Relaxed point defects in ZnIn2S4 (P-3m1)

Each is one defect in a periodic cell, named by the atoms that it adds and removes. Nearby atoms may have rearranged, and its site needn't be the most stable one. Unless it was free, the lattice is the bulk crystal's, which may come from another functional.

One interstitial In atom (In29S56Zn14, charge +3), loosely relaxed in r2SCAN+rVV10:
99
Lattice="-7.7659 -6.7254 0 1.9415 -10.0881 0 1.9415 -3.3627 24.7791" pbc="T T T"
Zn -1.77 -7.872 0.961
Zn -4.004 -4.628 0.958
Zn -0.067 -4.32 0.965
Zn -3.887 -11.206 1.222
S -1.944 -5.607 1.416
S -1.917 -12.397 1.459
S -5.894 -12.327 1.469
S -3.842 -8.911 1.473
S 0.113 -9.064 1.63
S -5.969 -5.67 1.623
S 0.02 -2.092 1.609
Zn -5.857 -14.459 2.332
Zn -0.091 -11.303 2.331
Zn -5.714 -7.889 2.337
S -3.885 -11.227 4.566
S -1.94 -7.863 4.566
S -3.88 -4.509 4.571
S -0.01 -4.503 4.572
S -5.812 -14.583 4.683
S -0.016 -11.225 4.675
S -5.827 -7.879 4.681
In -3.808 -13.429 5.831
In -5.834 -10.196 5.831
In -2.019 -10.059 5.831
In -3.836 -6.719 5.813
In -0.054 -6.715 5.812
In -1.949 -3.438 5.822
In 1.933 -10.108 5.957
S -3.875 -15.701 7.392
S -5.823 -12.38 7.39
S -1.922 -12.322 7.394
S -3.921 -8.978 7.39
S -0.024 -8.978 7.393
S -1.948 -5.624 7.414
S -0.004 -2.278 7.395
In -3.882 -15.714 9.794
In -1.941 -12.357 9.789
In -5.824 -12.348 9.786
In -3.875 -8.991 9.787
In 0.004 -8.99 9.794
In -1.939 -5.624 9.818
In 0 -2.264 9.795
S -1.945 -14.591 10.905
S -3.884 -11.232 10.89
S 0 -11.231 10.895
S -5.824 -7.867 10.892
S -1.942 -7.871 10.901
S 1.94 -7.867 10.894
S 0.005 -4.503 10.904
S -3.883 -15.686 13.871
S -5.819 -12.313 13.875
S -1.936 -12.307 13.871
S 1.947 -12.312 13.878
S -3.876 -8.955 13.879
S 0.007 -8.951 13.883
S -1.929 -5.593 13.872
In -3.877 -17.924 14.982
In -1.939 -14.556 14.951
In -3.883 -11.194 14.982
In -0.001 -11.192 14.986
In -1.936 -7.828 14.987
In 1.948 -7.833 14.984
In 0.007 -4.464 14.98
S -3.875 -17.899 17.383
S -1.931 -14.555 17.353
S -3.854 -11.201 17.382
S 0.042 -11.202 17.384
S -1.959 -7.855 17.383
S 1.944 -7.796 17.38
S -0.007 -4.477 17.383
In -5.814 -10.071 18.819
In -1.861 -10.119 18.948
In 1.954 -9.979 18.94
In -0.073 -6.747 18.942
In -1.932 -16.734 18.959
In -3.821 -13.462 18.958
In -0.048 -13.461 18.959
S 1.942 -12.296 20.096
S -3.867 -8.95 20.094
S 1.935 -5.598 20.09
S -3.874 -15.671 20.204
S 0.002 -15.668 20.206
S -1.94 -12.314 20.211
S 0.005 -8.949 20.208
Zn 1.814 -12.274 22.438
Zn -3.801 -8.869 22.444
Zn 1.98 -5.718 22.44
S 2.079 -14.503 23.143
S -4.003 -11.105 23.144
S -3.914 -18.077 23.163
S -0.054 -11.256 23.311
S -1.975 -7.775 23.31
S 2.005 -7.845 23.314
S -1.947 -14.563 23.365
Zn -0.005 -8.962 23.559
Zn -3.822 -15.853 23.819
Zn 0.115 -15.545 23.814
Zn -2.126 -12.298 23.824
In 3.871 -13.449 24.773

One interstitial In atom (In29S56Zn14, charge +1), loosely relaxed in r2SCAN+rVV10:
99
Lattice="-7.7659 -6.7254 0 1.9415 -10.0881 0 1.9415 -3.3627 24.7791" pbc="T T T"
Zn -5.895 -14.532 0.744
Zn -5.832 -7.901 0.748
Zn -3.832 -4.423 0.747
Zn -3.885 -11.194 0.907
Zn -0.003 -11.196 0.896
Zn -1.951 -7.831 0.912
Zn -0.006 -4.469 0.936
S -5.83 -5.585 1.199
S -5.824 -12.34 1.397
S -1.941 -12.325 1.402
S 0.006 -8.953 1.409
S -3.9 -8.946 1.417
S -1.965 -5.585 1.403
S 0.009 -2.219 1.408
In -3.915 -15.723 3.558
S -3.858 -11.461 4.551
S -1.919 -7.874 4.639
S 0.007 -4.55 4.647
S 0.044 -11.235 4.72
S -5.882 -7.8 4.727
S -5.786 -14.665 4.81
S -3.939 -4.623 4.766
In -5.743 -10.335 5.826
In -2.025 -10.16 5.756
In -0.157 -6.711 6.028
In -1.796 -3.323 6.006
In -3.821 -6.913 6.113
In -3.852 -13.468 6.17
In 1.84 -10.143 6.22
S -3.988 -9.188 7.338
S -5.887 -12.428 7.509
S -1.892 -12.348 7.485
S -2 -5.534 7.493
S 0.095 -2.295 7.542
S -3.868 -15.759 7.598
S -0.089 -8.934 7.582
In -3.799 -8.34 9.799
In -5.819 -12.171 9.943
In -2.039 -12.196 9.917
In -3.83 -15.705 10.032
In 0.081 -8.853 10.022
In -2.185 -5.867 9.962
In -0.067 -2.253 9.965
S -3.915 -10.859 10.799
S -0.146 -4.529 10.896
S -1.952 -14.431 11.042
S -0.051 -11.164 10.984
S 2.054 -7.699 11.017
S -6.028 -7.815 11.146
S -1.57 -7.807 11.444
S -5.793 -12.333 13.949
S -1.921 -12.306 13.949
S -3.863 -8.96 13.926
S -3.85 -15.682 13.957
S 1.96 -12.346 13.953
S 0.074 -8.995 14.007
S -1.926 -5.589 13.963
In -3.86 -17.934 15.033
In -3.865 -11.186 15.046
In -1.908 -7.853 15.015
In 0.027 -4.49 15.047
In -1.918 -14.55 15.05
In 0.031 -11.229 15.076
In 1.989 -7.839 15.087
S -3.872 -17.952 17.435
S -1.935 -14.533 17.444
S -3.873 -11.219 17.444
S -1.933 -7.868 17.424
S -0.019 -4.525 17.44
S 0.051 -11.26 17.465
S 1.966 -7.855 17.476
In -1.936 -16.759 18.93
In -5.878 -10.137 18.95
In -1.875 -10.133 18.952
In 0.008 -6.749 19.042
In -3.888 -13.462 19.066
In 0.004 -13.462 19.084
In 1.958 -10.095 19.063
S -3.881 -8.974 20.136
S -3.856 -15.717 20.243
S -0.011 -15.723 20.229
S -1.951 -12.319 20.248
S 1.967 -12.345 20.245
S -0.011 -8.983 20.24
S 1.937 -5.597 20.245
Zn -3.893 -8.965 22.477
S -3.876 -17.938 23.132
S -1.949 -14.557 23.128
S 1.931 -14.569 23.121
S -3.894 -11.184 23.141
S -0.001 -11.205 23.13
S -1.967 -7.857 23.135
S 1.935 -7.848 23.136
Zn -3.881 -15.676 23.548
Zn -0.01 -15.683 23.509
Zn -1.934 -12.322 23.532
Zn 1.93 -12.339 23.54
Zn 1.92 -5.613 23.514
Zn 0.006 -8.974 23.552

S in place of one Zn atom (In28S57Zn13, charge +4), loosely relaxed in r2SCAN+rVV10:
98
Lattice="-7.7659 -6.7254 0 1.9415 -10.0881 0 1.9415 -3.3627 24.7791" pbc="T T T"
Zn -3.457 -10.997 0.839
Zn -2.23 -7.645 0.911
Zn 0.02 -11.56 1.011
Zn -0.208 -4.709 0.987
Zn -5.696 -7.96 1.056
Zn -3.814 -4.306 1.062
S -5.767 -5.611 1.432
S 0.102 -2.417 1.435
S -5.912 -12.594 1.69
S 0.133 -8.745 1.658
S -3.807 -9.004 1.828
S -1.91 -12.267 1.878
S -2.074 -5.614 1.851
S -6.043 -14.493 2.247
S -5.872 -14.564 4.389
S -3.904 -11.234 4.514
S 0.014 -11.184 4.52
S -5.898 -7.828 4.492
S -1.933 -7.823 4.511
S -3.947 -4.472 4.537
S -0.011 -4.482 4.519
In -5.823 -10.079 5.684
In -1.969 -10.058 5.67
In -3.937 -6.744 5.667
In -1.974 -3.357 5.674
In -3.743 -13.335 5.88
In 1.913 -10.284 5.894
In -0.191 -6.611 5.859
S -3.973 -15.655 7.259
S -5.857 -12.375 7.266
S -3.919 -8.95 7.296
S 0.018 -8.925 7.266
S -1.878 -12.244 7.37
S -2.072 -5.557 7.365
S -0.017 -2.349 7.382
In -3.939 -15.679 9.682
In -5.861 -12.352 9.687
In -3.917 -8.961 9.688
In -0.011 -8.958 9.684
In -1.971 -12.325 9.767
In -1.967 -5.606 9.761
In -0.03 -2.234 9.779
S -2.002 -14.582 10.841
S -3.946 -11.202 10.822
S -1.962 -7.871 10.826
S -5.839 -7.814 10.834
S -0.031 -11.174 10.862
S 1.907 -7.844 10.851
S -0.011 -4.497 10.857
S -3.859 -15.69 14.029
S -5.812 -12.324 14.022
S -1.918 -12.33 14.019
S 1.959 -12.321 14.02
S -3.869 -8.952 14.034
S 0.013 -8.964 14.009
S -1.929 -5.594 14.015
In -3.876 -17.926 15.135
In -1.924 -14.565 15.132
In -3.865 -11.205 15.107
In 0.015 -11.198 15.113
In -1.92 -7.833 15.115
In 1.952 -7.845 15.104
In 0.009 -4.475 15.117
S -3.858 -11.212 17.528
S 0.006 -11.19 17.544
S 1.965 -7.863 17.531
S -1.887 -7.816 17.54
S 0.046 -4.461 17.543
S -3.869 -17.956 17.561
S -1.937 -14.591 17.56
In 0.018 -13.452 19.004
In -1.922 -16.867 19.089
In -3.906 -13.422 19.073
In 1.973 -10.098 19.056
In -1.969 -10.048 19.064
In 0.074 -6.688 19.067
In -5.755 -10.105 19.168
S -3.861 -15.674 20.322
S 0.026 -15.684 20.312
S -1.917 -12.328 20.299
S 1.932 -12.34 20.327
S 0.017 -8.964 20.31
S -3.844 -8.958 20.382
S 1.958 -5.61 20.382
Zn 0.031 -15.708 22.717
Zn -1.925 -12.347 22.711
Zn -0.01 -8.987 22.724
Zn -3.865 -15.741 22.765
Zn 1.98 -12.331 22.781
S -3.923 -17.917 23.319
S -1.926 -14.586 23.345
S 1.919 -14.548 23.436
S -3.812 -11.207 23.375
S -0.002 -11.225 23.363
S 1.947 -7.949 23.389
S -1.88 -7.805 23.422
Zn 1.993 -5.649 23.615
Zn -3.922 -8.908 23.698

S in place of one Zn atom (In28S57Zn13, charge +2), loosely relaxed in r2SCAN+rVV10:
98
Lattice="-7.7659 -6.7254 0 1.9415 -10.0881 0 1.9415 -3.3627 24.7791" pbc="T T T"
S -6.156 -14.444 0.86
Zn -2.08 -7.83 0.929
Zn 0.02 -4.418 0.936
Zn -3.966 -11.431 0.98
Zn 0.044 -11.043 1.066
S -1.88 -12.34 1.429
S -3.948 -9.129 1.4
S -1.919 -5.567 1.352
S 0.077 -2.144 1.415
S -5.537 -5.694 1.488
S -5.997 -12.503 1.707
S -0.04 -8.681 1.71
Zn -5.719 -7.868 2.137
Zn -3.75 -4.453 2.139
S -5.756 -14.611 4.512
S -3.865 -11.253 4.474
S 0.049 -11.222 4.471
S -5.779 -7.877 4.543
S -1.929 -7.872 4.477
S -3.822 -4.5 4.544
S 0.039 -4.495 4.486
In -3.876 -13.451 5.747
In -5.786 -10.17 5.736
In -1.915 -10.122 5.665
In 1.935 -10.083 5.748
In 0.032 -6.757 5.657
In -1.855 -3.346 5.734
In -3.804 -6.772 5.78
S -3.83 -15.723 7.296
S -5.813 -12.373 7.323
S -1.905 -12.357 7.285
S -3.858 -9.014 7.3
S -0.002 -8.986 7.298
S -1.898 -5.613 7.297
S 0.054 -2.243 7.306
In -3.859 -15.731 9.698
In -5.807 -12.368 9.722
In -1.926 -12.37 9.684
In -3.866 -9.008 9.701
In 0.014 -9 9.694
In -1.924 -5.642 9.696
In 0.015 -2.282 9.708
S -1.923 -14.606 10.815
S -3.86 -11.248 10.822
S 0.008 -11.245 10.81
S -5.807 -7.883 10.818
S -1.931 -7.879 10.817
S 1.959 -7.892 10.819
S 0.01 -4.519 10.827
S -3.887 -15.698 13.954
S -5.824 -12.324 13.968
S -1.94 -12.336 13.969
S 1.945 -12.324 13.962
S -3.884 -8.954 13.987
S 0 -8.964 13.975
S -1.937 -5.6 13.984
In -3.894 -17.924 15.103
In -1.954 -14.578 15.087
In -3.883 -11.206 15.086
In 0.002 -11.211 15.086
In -1.94 -7.841 15.107
In 1.947 -7.844 15.084
In 0.004 -4.472 15.097
S -3.912 -17.916 17.504
S -1.997 -14.594 17.486
S -3.861 -11.179 17.482
S -0.025 -11.218 17.487
S -1.921 -7.855 17.501
S 1.944 -7.812 17.483
S -0.002 -4.451 17.494
In -0.051 -13.46 19.025
In 1.884 -10.052 18.985
In -1.893 -16.821 19.064
In -3.903 -13.383 19.075
In -5.799 -10.104 19.056
In -0.027 -6.708 19.114
In -1.967 -10.068 19.184
S -3.912 -15.696 20.283
S -0.016 -15.637 20.295
S -1.942 -12.347 20.297
S 1.928 -12.3 20.29
S 0.024 -8.968 20.295
S -3.95 -8.92 20.295
S 1.909 -5.594 20.295
Zn -3.976 -15.547 22.661
Zn 1.706 -12.317 22.662
S -3.894 -11.097 22.888
S -2.012 -7.822 22.872
S -0.144 -11.17 23.327
S 1.91 -7.716 23.325
S -2.004 -14.639 23.373
S 1.894 -14.455 23.448
S -4.117 -17.827 23.483
Zn -0.14 -8.823 23.645
Zn 0.025 -15.85 23.742
Zn -2.183 -12.334 23.691
Zn 2.056 -5.384 23.712
Zn -3.406 -9.193 24.002

S in place of one Zn atom (In28S57Zn13, charge +3, atomic moments summing to 0.7 μB), loosely relaxed in r2SCAN+rVV10:
98
Lattice="-7.7659 -6.7254 0 1.9415 -10.0881 0 1.9415 -3.3627 24.7791" pbc="T T T"
Zn -3.34 -10.99 0.801
Zn -5.622 -8.007 0.947
Zn -2.158 -7.669 0.927
Zn -0.216 -4.681 0.987
Zn -3.724 -4.303 0.973
Zn 0.068 -11.399 1.074
S -5.605 -5.696 1.357
S 0.128 -2.384 1.39
S -5.991 -12.692 1.628
S 0.004 -8.823 1.59
S -1.852 -12.291 1.849
S -3.776 -9.033 1.792
S -2.057 -5.62 1.855
S -6.104 -14.58 2.126
S -5.933 -7.83 4.542
S -3.963 -11.241 4.562
S -0.031 -11.184 4.578
S -1.969 -7.839 4.579
S -3.986 -4.48 4.577
S -0.057 -4.498 4.576
S -5.942 -14.571 4.654
In -5.884 -10.076 5.732
In -2.022 -10.08 5.728
In -3.972 -6.743 5.705
In -2.02 -3.36 5.72
In -3.872 -13.395 5.87
In 1.873 -10.189 5.899
In -0.175 -6.658 5.913
S -3.963 -8.953 7.345
S -3.976 -15.675 7.356
S -5.894 -12.341 7.37
S -1.967 -12.284 7.386
S -0.062 -8.952 7.385
S -2.08 -5.57 7.4
S -0.068 -2.299 7.4
In -3.928 -8.964 9.731
In -3.94 -15.683 9.753
In -5.868 -12.341 9.765
In -1.983 -12.324 9.775
In -0.037 -8.962 9.775
In -1.976 -5.603 9.787
In -0.044 -2.233 9.786
S -1.999 -14.569 10.891
S -3.937 -11.199 10.885
S -0.047 -11.2 10.914
S -1.995 -7.853 10.895
S -5.86 -7.834 10.886
S 1.897 -7.844 10.919
S -0.036 -4.482 10.909
S -3.861 -15.689 14.005
S -5.814 -12.32 13.993
S -1.924 -12.327 13.993
S 1.959 -12.316 14.002
S 0.007 -8.957 13.981
S -3.871 -8.95 14.02
S -1.933 -5.588 13.982
In -3.877 -17.922 15.12
In -1.926 -14.563 15.103
In -3.869 -11.205 15.087
In 0.009 -11.192 15.082
In -1.922 -7.823 15.091
In 1.949 -7.84 15.075
In 0.003 -4.474 15.087
S -3.854 -17.945 17.538
S -1.923 -14.587 17.523
S -3.852 -11.207 17.5
S 0.019 -11.181 17.504
S 1.974 -7.859 17.494
S -1.881 -7.806 17.508
S 0.054 -4.456 17.505
In -3.891 -13.411 19.042
In 0.03 -13.445 18.967
In 1.993 -10.092 19.038
In -1.943 -10.048 19.03
In 0.079 -6.684 19.028
In -1.911 -16.853 19.083
In -5.747 -10.09 19.16
S 0.044 -15.67 20.285
S -3.847 -15.647 20.289
S -1.896 -12.325 20.266
S 1.932 -12.335 20.291
S -3.81 -8.961 20.337
S 0.039 -8.957 20.278
S 1.962 -5.606 20.337
Zn 0.084 -15.679 22.71
Zn -1.889 -12.326 22.702
Zn 0.009 -8.98 22.709
Zn -3.831 -15.729 22.786
Zn 2.016 -12.307 22.794
S -3.815 -17.946 23.081
S -1.884 -14.571 23.319
S -3.807 -11.217 23.26
S 0.031 -11.207 23.34
S -1.848 -7.787 23.347
S 1.949 -14.518 23.431
S 1.968 -7.949 23.372
Zn 2.007 -5.645 23.641
Zn -3.88 -8.923 23.761

S in place of one In atom (In27S57Zn14, charge +1), loosely relaxed in r2SCAN+rVV10:
98
Lattice="-7.7659 -6.7254 0 1.9415 -10.0881 0 1.9415 -3.3627 24.7791" pbc="T T T"
Zn -5.823 -14.581 0.998
Zn 0.01 -11.201 1.001
Zn -5.836 -7.846 1.005
Zn -1.966 -7.849 1.041
Zn -3.879 -4.464 1.045
Zn 0.01 -4.508 1.046
Zn -3.878 -11.214 1.09
S -0.005 -8.963 1.523
S -5.817 -5.604 1.53
S 0.001 -2.257 1.53
S -5.816 -12.361 1.604
S -1.912 -12.317 1.602
S -3.908 -8.963 1.599
S -1.944 -5.61 1.556
S -5.827 -14.882 4.464
S 0.284 -11.045 4.464
S -2.032 -7.852 4.537
S -6.075 -7.685 4.472
S 0.025 -4.573 4.533
S -3.81 -4.417 4.537
S -3.884 -11.22 4.559
S 1.935 -10.08 5.398
In -3.816 -13.472 5.804
In -5.875 -10.137 5.799
In -1.973 -10.031 5.817
In -0.079 -6.798 5.821
In -3.909 -6.634 5.817
In -1.844 -3.391 5.828
S -3.825 -15.634 7.332
S -5.822 -12.422 7.298
S -1.867 -12.279 7.306
S -0.09 -8.959 7.337
S -3.978 -8.935 7.307
S 0.017 -2.308 7.331
S -1.944 -5.609 7.403
In -3.858 -15.675 9.719
In -5.835 -12.37 9.707
In -1.904 -12.32 9.716
In -3.91 -8.951 9.716
In -0.027 -8.954 9.721
In 0.002 -2.277 9.715
In -1.936 -5.61 9.802
S -3.889 -11.218 10.771
S 0.021 -11.202 10.83
S 1.935 -7.868 10.829
S -5.843 -7.833 10.826
S -1.935 -14.54 10.863
S -1.98 -7.865 10.869
S 0.032 -4.505 10.866
S -3.878 -15.684 13.905
S -5.817 -12.321 13.911
S -1.939 -12.317 13.907
S 1.946 -12.32 13.91
S -3.882 -8.959 13.91
S 0.005 -8.957 13.908
S -1.937 -5.595 13.907
In -3.881 -17.922 15.048
In -1.94 -14.559 15.042
In 0.001 -11.198 15.046
In -1.941 -7.836 15.045
In 1.945 -7.837 15.047
In 0.003 -4.473 15.046
In -3.88 -11.198 15.05
S -3.88 -17.933 17.431
S -1.94 -14.569 17.424
S -3.881 -11.205 17.433
S 0.001 -11.207 17.43
S -1.94 -7.845 17.427
S 1.939 -7.843 17.431
S 0.002 -4.483 17.429
In -1.942 -16.809 19.041
In -3.884 -13.447 19.044
In -0.002 -13.449 19.041
In -1.942 -10.084 19.046
In 1.941 -10.082 19.047
In -0.006 -6.72 19.047
In -5.828 -10.084 19.051
S -3.885 -15.686 20.243
S -0.009 -15.686 20.245
S -1.944 -12.327 20.242
S 1.933 -12.323 20.243
S -3.888 -8.96 20.242
S -0.003 -8.961 20.244
S 1.936 -5.602 20.244
S -3.883 -17.939 23.251
S -1.94 -14.579 23.328
S 1.946 -14.575 23.255
S -3.885 -11.212 23.258
S -0.016 -11.211 23.275
S 1.947 -7.867 23.279
S -1.937 -7.837 23.276
Zn -3.88 -15.711 23.738
Zn 0.014 -15.693 23.738
Zn -1.948 -12.336 23.732
Zn 1.937 -12.329 23.71
Zn -3.875 -8.968 23.716
Zn -0.003 -8.97 23.746
Zn 1.946 -5.624 23.717

Zn in place of one S atom (In28S55Zn15, charge +2), loosely relaxed in r2SCAN+rVV10:
98
Lattice="-7.7659 -6.7254 0 1.9415 -10.0881 0 1.9415 -3.3627 24.7791" pbc="T T T"
Zn -3.897 -4.484 1.04
Zn -5.849 -14.565 1.072
Zn -3.892 -11.166 1.053
Zn -0.026 -11.247 1.057
Zn -5.844 -7.852 1.055
Zn -1.917 -7.826 1.056
S -5.924 -12.263 1.262
S -1.845 -5.536 1.299
S -0.007 -2.365 1.31
S -1.982 -12.337 1.498
S -0.002 -8.999 1.495
S -3.872 -8.928 1.486
S -5.842 -5.606 1.475
Zn 0.004 -4.493 2.209
S -5.837 -14.575 4.449
S -3.905 -11.225 4.445
S 0.014 -11.248 4.446
S -5.825 -7.882 4.446
S -1.925 -7.844 4.446
S -3.862 -4.496 4.444
S 0.006 -4.505 4.528
In -3.886 -13.474 5.638
In -1.941 -10.105 5.607
In 1.95 -10.107 5.641
In -3.885 -6.734 5.636
In -5.767 -10.071 5.734
In -0.001 -6.812 5.739
In -2 -3.346 5.731
S -3.886 -15.706 7.247
S -5.836 -12.341 7.266
S -1.976 -12.328 7.269
S -3.853 -8.959 7.269
S 0 -9.021 7.274
S -1.935 -5.609 7.265
S -0.002 -2.266 7.266
In -3.884 -15.705 9.642
In -5.831 -12.337 9.665
In -1.943 -12.343 9.665
In -3.884 -8.979 9.666
In -0.004 -8.979 9.669
In -1.937 -5.613 9.663
In -0.003 -2.26 9.663
S -1.947 -14.587 10.784
S -3.889 -11.22 10.794
S -0.005 -11.224 10.795
S -5.83 -7.855 10.785
S -1.945 -7.853 10.795
S 1.943 -7.858 10.784
S -0.004 -4.494 10.803
S -3.853 -15.688 13.979
S -5.821 -12.297 13.98
S -1.937 -12.319 14.045
S 1.952 -12.304 14.04
S -3.877 -8.954 14.025
S -0.007 -8.968 13.982
S -1.931 -5.594 14.039
In -3.869 -17.902 15.143
In -1.944 -14.566 15.147
In -3.894 -11.197 15.139
In 0.005 -11.184 15.149
In -1.926 -7.845 15.135
In 1.95 -7.834 15.052
In 0.016 -4.47 15.136
S 1.941 -7.839 17.448
S -3.921 -11.175 17.545
S -1.947 -7.877 17.541
S 0.015 -4.446 17.54
S -3.849 -17.897 17.552
S -1.933 -14.589 17.551
S -0.033 -11.196 17.552
In -3.86 -13.42 19.008
In 1.935 -10.108 19.017
In -0.04 -6.697 18.991
In -1.939 -16.802 19.179
In -0.008 -13.44 19.193
In -5.833 -10.065 19.166
In -1.955 -10.077 19.176
S 0.004 -15.699 20.34
S -1.969 -12.312 20.338
S 1.944 -12.305 20.337
S 0.098 -8.886 20.337
S 1.922 -5.715 20.325
S -3.999 -15.612 20.351
S -3.895 -8.952 20.373
Zn 1.911 -7.795 21.956
S -3.914 -17.912 23.225
S 1.95 -14.641 23.247
S -1.962 -14.51 23.223
S -3.941 -11.263 23.228
S 0.061 -11.152 23.23
S -1.912 -7.886 23.249
Zn -0.041 -15.714 23.682
Zn -3.92 -15.646 23.666
Zn 1.95 -12.373 23.715
Zn -1.921 -12.253 23.695
Zn -3.914 -8.99 23.69
Zn 0.137 -8.878 23.701
Zn 1.921 -5.786 23.712

Zn in place of one S atom (In28S55Zn15, charge +4), loosely relaxed in r2SCAN+rVV10:
98
Lattice="-7.7659 -6.7254 0 1.9415 -10.0881 0 1.9415 -3.3627 24.7791" pbc="T T T"
S -5.8 -12.349 1.431
S -5.83 -5.625 1.411
S -1.941 -5.633 1.431
S 0.009 -2.239 1.446
S -1.926 -12.337 1.47
S -3.874 -8.979 1.463
S 0.002 -8.976 1.465
Zn -3.906 -4.492 1.947
Zn 0.01 -4.497 1.941
Zn -5.818 -14.603 2.005
Zn -3.862 -11.208 2.013
Zn -0.005 -11.205 2.032
Zn -1.936 -7.878 2.035
Zn -5.795 -7.844 2.014
S -0.001 -4.49 4.432
S -5.829 -14.577 4.468
S -3.888 -11.21 4.472
S -0.005 -11.207 4.48
S -1.947 -7.856 4.484
S -5.831 -7.847 4.472
S -3.895 -4.493 4.457
In -3.889 -13.454 5.722
In -5.839 -10.093 5.726
In -1.954 -10.093 5.75
In 1.934 -10.09 5.745
In -3.893 -6.724 5.734
In -0.006 -6.722 5.726
In -1.952 -3.374 5.706
S -5.841 -12.326 7.249
S -1.948 -5.6 7.247
S -0.013 -2.25 7.248
S -3.895 -15.689 7.259
S -1.95 -12.336 7.251
S -3.899 -8.965 7.259
S -0.012 -8.966 7.262
In -3.889 -15.683 9.687
In -5.836 -12.323 9.676
In -1.948 -12.327 9.676
In -3.89 -8.959 9.685
In -0.009 -8.959 9.687
In -1.946 -5.593 9.673
In -0.011 -2.239 9.674
S -1.946 -14.565 10.772
S -3.892 -11.205 10.766
S -0.011 -11.204 10.77
S -5.84 -7.841 10.769
S -1.952 -7.831 10.771
S 1.932 -7.837 10.773
S -0.009 -4.476 10.773
S -3.863 -15.674 13.827
S -5.836 -12.311 13.832
S 0.002 -8.976 13.837
S -1.936 -12.329 13.901
S 1.936 -12.313 13.896
S -3.88 -8.96 13.857
S -1.933 -5.588 13.896
In 1.945 -7.837 14.936
In -3.877 -17.903 14.963
In -1.952 -14.575 15.02
In -3.899 -11.205 14.969
In -0.004 -11.185 15.025
In -1.929 -7.847 14.967
In 0.018 -4.475 15.014
S 1.939 -7.84 17.331
S -3.831 -17.852 17.371
S -1.894 -14.6 17.42
S -3.963 -11.186 17.378
S -0.057 -11.213 17.428
S -1.913 -7.908 17.376
S 0.016 -4.41 17.415
In -3.819 -13.432 18.849
In -0.049 -6.657 18.847
In 1.917 -10.137 18.857
In -5.842 -9.955 18.947
In -1.841 -16.838 18.961
In -2.031 -10.141 18.968
In -0.005 -13.436 19.165
S 0.01 -15.72 20.226
S -3.989 -15.636 20.222
S -1.994 -12.311 20.227
S 1.966 -12.287 20.225
S -3.891 -8.947 20.205
S 0.083 -8.884 20.226
S 1.944 -5.697 20.212
Zn 1.933 -7.816 21.064
S -3.921 -18.009 23.07
S -1.867 -14.594 23.075
S 1.926 -14.551 23.072
S -3.817 -11.251 23.065
S -0.026 -11.288 23.055
S -1.984 -7.824 23.111
Zn -3.899 -9.014 23.622
Zn 0.059 -15.687 23.777
Zn -1.925 -12.408 23.769
Zn 1.895 -12.333 23.771
Zn -3.275 -16.072 23.909
Zn -0.594 -9.341 23.913
Zn 1.961 -4.936 23.924

Zn in place of one S atom (In28S55Zn15, charge -2), loosely relaxed in r2SCAN+rVV10:
98
Lattice="-7.7659 -6.7254 0 1.9415 -10.0881 0 1.9415 -3.3627 24.7791" pbc="T T T"
Zn -3.878 -4.478 1.041
Zn -5.815 -14.566 1.072
Zn -3.868 -11.209 1.071
Zn 0.017 -11.201 1.07
Zn -5.817 -7.844 1.053
Zn -1.939 -7.837 1.061
Zn 0.005 -4.48 1.062
S -5.815 -12.326 1.535
S -1.923 -12.331 1.526
S -3.874 -8.966 1.534
S 0.008 -8.959 1.529
S -5.811 -5.603 1.518
S -1.937 -5.599 1.521
S 0.015 -2.241 1.54
S -5.744 -14.617 4.532
S -3.845 -11.251 4.5
S 0.055 -11.235 4.516
S -1.909 -7.847 4.533
S 0.022 -4.52 4.535
S -5.773 -7.832 4.568
S -3.846 -4.51 4.579
In -5.785 -10.108 5.705
In -1.907 -10.112 5.69
In -3.856 -13.469 5.791
In 1.972 -10.104 5.794
In 0.077 -6.776 5.764
In -3.826 -6.738 5.808
In -1.9 -3.374 5.762
S -5.795 -12.324 7.309
S -1.893 -12.339 7.332
S -3.853 -9.04 7.315
S 0.017 -9.007 7.295
S 0.035 -2.278 7.332
S -3.839 -15.705 7.442
S -1.901 -5.644 7.382
In -1.879 -12.314 9.733
In -3.934 -9.267 9.703
In 0.178 -8.547 9.696
In 1.632 -6.04 9.7
In -0.006 -2.279 9.734
In -1.995 -5.71 9.788
In -3.907 -15.683 9.864
S -4.048 -11.555 10.741
S 0.069 -10.992 10.678
S -5.757 -8.042 10.82
S -2.058 -8.003 10.797
S -0.064 -4.504 10.849
S -1.836 -14.523 10.884
Zn -5.323 -15.624 11.964
S 0.595 -8.863 13.285
S -1.958 -12.341 13.91
S -5.866 -12.25 13.883
S -4.056 -8.951 13.909
S -3.808 -15.662 14.022
S 1.683 -12.257 14.028
S -1.888 -5.838 14.019
In -4.044 -17.993 15.042
In -1.76 -14.582 15.037
In -3.91 -11.19 14.977
In -0.302 -10.741 15.007
In 1.941 -7.74 15.027
In -0.083 -4.452 15.021
In -1.868 -8.268 15.125
S -3.938 -17.869 17.435
S -1.979 -14.507 17.424
S -0.029 -11.15 17.433
S -3.926 -11.146 17.381
S 1.846 -7.793 17.395
S -0.042 -4.431 17.429
S -2.062 -7.713 17.534
In -3.928 -13.357 18.975
In -0.062 -13.373 19.024
In 1.877 -10.054 19.007
In -5.88 -10.017 19.003
In -1.957 -9.976 19.002
In -1.979 -16.754 19.096
In -0.1 -6.648 19.054
S -3.951 -15.603 20.198
S 1.889 -12.28 20.249
S -2.008 -12.237 20.218
S 1.891 -5.544 20.202
S -0.057 -15.58 20.301
S -3.951 -8.936 20.261
S -0.016 -8.889 20.26
S -1.943 -7.84 23.246
S -3.882 -17.918 23.26
S -1.939 -14.569 23.27
S 1.952 -14.564 23.272
S -3.879 -11.207 23.263
S 0 -11.207 23.262
S 1.943 -7.838 23.266
Zn 0.011 -15.69 23.736
Zn -1.937 -12.333 23.747
Zn 1.95 -12.322 23.742
Zn -3.884 -8.964 23.73
Zn 0 -8.964 23.732
Zn -3.88 -15.683 23.759
Zn 1.951 -5.601 23.751
